Relaxed structures: Si/Si0.1875Ge0.8125 on Ge(001)

Each layer is strained to the substrate's lattice, and an alloy is one quasirandom cell.

A superlattice of the two layers (Ge39Si57), relaxed in r2SCAN:
96
Lattice="7.9903 0 0 0 7.9903 0 0 0 32.5086" pbc="T T T"
Si 0 0.001 0.683
Si 3.996 0.001 0.68
Si 4.001 3.996 0.669
Si 7.985 3.996 0.671
Si 5.991 0.006 1.988
Si 1.999 4.001 1.974
Si 5.991 3.99 1.986
Si 1.999 7.985 1.987
Si 1.998 2 3.291
Si 5.992 1.998 3.305
Si 1.998 5.991 3.301
Si 5.992 5.992 3.295
Si 0.002 1.999 4.613
Si 3.993 1.999 4.613
Si 3.996 5.992 4.613
Si 7.989 5.992 4.613
Si 0.001 0 5.927
Si 3.994 0 5.928
Si 0 3.995 5.929
Si 3.995 3.995 5.929
Si 1.997 0 7.243
Si 5.993 0 7.243
Si 1.997 3.996 7.244
Si 5.993 3.995 7.243
Si 1.997 1.998 8.558
Si 5.993 1.998 8.559
Si 1.997 5.993 8.558
Si 5.993 5.992 8.559
Si 0 1.998 9.875
Si 3.995 1.998 9.873
Si 0.001 5.992 9.875
Si 3.994 5.992 9.873
Si 0 0 11.189
Si 3.995 0 11.187
Si 0.002 3.995 11.193
Si 3.993 3.995 11.191
Si 1.999 0.001 12.503
Si 1.998 3.993 12.514
Si 5.991 3.996 12.503
Si 5.991 7.988 12.502
Si 1.999 1.991 13.831
Si 5.991 1.997 13.812
Si 1.999 5.999 13.821
Si 5.991 5.993 13.822
Si 4.005 1.992 15.134
Si 7.98 1.992 15.125
Si 0.002 5.997 15.125
Si 3.993 5.997 15.134
Ge 3.995 3.994 16.484
Ge 7.989 3.994 16.471
Ge 4.02 7.989 16.511
Ge 7.964 7.989 16.498
Ge 1.99 0.027 17.908
Ge 1.99 3.967 17.898
Ge 6 4.022 17.895
Si 5.999 7.965 17.896
Si 1.986 2.003 19.286
Ge 6.003 1.97 19.254
Ge 1.986 5.987 19.286
Si 6.003 6.019 19.254
Ge 3.976 2 20.634
Ge 4.03 5.992 20.634
Ge 0.018 1.999 20.684
Ge 7.953 5.993 20.684
Ge 3.995 0.001 22.04
Si 7.989 0.001 22.041
Ge 4.027 3.996 22.057
Si 7.96 3.996 22.058
Ge 6.021 0.005 23.419
Ge 1.969 4 23.422
Si 6.021 3.991 23.419
Ge 1.968 7.986 23.42
Ge 1.988 1.993 24.839
Ge 6.003 2.026 24.807
Ge 1.989 5.997 24.84
Ge 6.004 5.965 24.807
Ge 4.01 1.997 26.23
Ge 7.976 1.997 26.249
Ge 4.002 5.992 26.229
Ge 7.985 5.992 26.249
Ge 3.996 3.994 27.643
Ge 0 3.994 27.653
Ge 4.029 7.989 27.657
Ge 7.957 7.989 27.668
Ge 1.999 0.027 29.05
Ge 1.999 3.967 29.061
Ge 5.992 4.023 29.061
Si 5.992 7.964 29.059
Si 2 1.994 30.438
Ge 5.992 1.97 30.417
Ge 1.999 5.995 30.438
Si 5.991 6.02 30.419
Ge 0.024 1.993 31.821
Ge 3.973 1.993 31.82
Ge 4.026 5.999 31.821
Ge 7.959 5.999 31.822
